Relaxed structures: P42/mnm MnF2(101) on P42/mnm NiF2(100)

1 cell of MnF2(101) on 2 of NiF2(100), with [010] along [010]; the film is strained by +4.6% and −4.5% in the plane and +0.0% along its normal. The learned potential PET-MAD placed the film on the substrate, for up to three pairs of terminations. DFT then relaxed up to 6 Å on each side of the interface, with the rest of the substrate held and the rest of the film rigid, and the same atoms of each slab alone.

The interface (60 F, 14 Mn and 16 Ni atoms), relaxed in r2SCAN+rVV10:
90
Lattice="0 4.6184 0 -6.1155 0 0 0 0 50.4" pbc="T T F"
F -3.059 1.661 6.834
F -0.001 1.661 6.834
Ni -4.587 2.248 7.81
Ni -1.53 2.248 7.81
F -3.059 3.317 8.661
F -0.001 3.317 8.661
F -4.588 0.944 9.251
F -1.53 0.944 9.251
Ni -3.059 0.002 10.131
Ni -0.001 0.002 10.131
F -4.588 3.695 11.017
F -1.53 3.695 11.017
F -3.057 1.394 11.526
F 0 1.394 11.526
Ni -4.587 2.309 12.419
Ni -1.529 2.309 12.419
F -3.058 3.22 13.33
F 0 3.22 13.33
F -4.587 0.911 13.817
F -1.529 0.911 13.817
Ni -3.058 0 14.728
Ni 0 0 14.728
F -4.587 3.707 15.639
F -1.529 3.707 15.639
F -3.058 1.398 16.127
F 0 1.398 16.127
Ni -4.587 2.309 17.038
Ni -1.529 2.309 17.038
F -3.058 3.22 17.949
F 0 3.22 17.949
F -4.587 0.911 18.436
F -1.529 0.911 18.436
Ni -3.058 0 19.347
Ni 0 0 19.347
F -4.584 3.679 20.218
F -1.528 3.679 20.218
F -6.109 1.365 20.774
F -3.048 1.363 20.777
Ni -4.576 2.314 21.645
Ni -1.52 2.317 21.643
F -6.104 3.295 22.464
F -3.046 3.295 22.473
F -4.571 0.982 23.111
F -1.503 0.994 23.125
Ni -6.1 4.593 23.937
Ni -3.024 4.614 23.938
F -1.505 3.571 24.748
F -4.55 3.633 24.778
F -6.085 1.049 25.621
F -3.033 1.158 25.583
Mn -1.469 2.288 26.415
Mn -4.522 0.025 26.625
F -5.874 3.264 27.353
F -2.806 3.593 27.366
F -1.269 1.335 28.333
F -4.308 0.954 28.446
Mn -5.679 2.308 29.22
Mn -2.572 4.587 29.221
F -3.924 3.231 30.051
F -0.852 3.69 30.059
F -2.504 0.904 31.126
F -5.561 1.403 31.126
Mn -3.774 2.308 31.952
Mn -0.716 4.617 31.952
F -1.987 3.214 32.778
F -5.045 3.712 32.778
F -0.569 0.904 33.844
F -3.626 1.403 33.844
Mn -1.839 2.308 34.671
Mn -4.897 4.617 34.671
F -0.052 3.214 35.497
F -3.11 3.712 35.497
F -4.749 0.904 36.563
F -1.691 1.403 36.563
Mn -6.02 2.308 37.389
Mn -2.962 4.617 37.389
F -4.233 3.214 38.216
F -1.175 3.712 38.216
F -2.814 0.904 39.282
F -5.872 1.403 39.282
Mn -4.085 2.308 40.108
Mn -1.027 4.617 40.108
F -2.298 3.214 40.934
F -5.356 3.712 40.934
F -0.879 0.904 42
F -3.937 1.403 42
Mn -2.15 2.308 42.827
Mn -5.208 4.617 42.827
F -0.363 3.214 43.653
F -3.421 3.712 43.653

The strained slab of P42/mnm MnF2(101) alone (28 F and 14 Mn atoms), relaxed in r2SCAN+rVV10:
42
Lattice="0 4.6184 0 -6.1155 0 0 0 0 32" pbc="T T F"
F -6.099 0.903 7.107
F -3.043 1.358 7.108
Mn -4.418 0.1 7.861
Mn -1.361 2.157 7.862
F -5.668 3.204 8.606
F -2.612 3.669 8.607
F -4.248 0.88 9.788
F -1.19 1.377 9.789
Mn -5.541 2.318 10.544
Mn -2.483 4.557 10.544
F -3.794 3.195 11.378
F -0.736 3.68 11.378
F -2.403 0.88 12.455
F -5.461 1.378 12.455
Mn -3.674 2.283 13.281
Mn -0.616 4.593 13.281
F -1.886 3.189 14.108
F -4.944 3.687 14.108
F -0.468 0.88 15.174
F -3.526 1.378 15.174
Mn -1.739 2.283 16
Mn -4.796 4.593 16
F -6.067 3.189 16.826
F -3.009 3.687 16.826
F -4.649 0.88 17.892
F -1.591 1.378 17.892
Mn -5.919 2.283 18.719
Mn -2.861 4.593 18.719
F -4.132 3.189 19.545
F -1.074 3.687 19.545
F -2.714 0.88 20.611
F -5.771 1.378 20.611
Mn -3.984 2.283 21.437
Mn -0.926 4.593 21.437
F -2.197 3.189 22.264
F -5.255 3.687 22.264
F -0.779 0.88 23.33
F -3.836 1.378 23.33
Mn -2.049 2.283 24.156
Mn -5.107 4.593 24.156
F -0.262 3.189 24.982
F -3.32 3.687 24.982
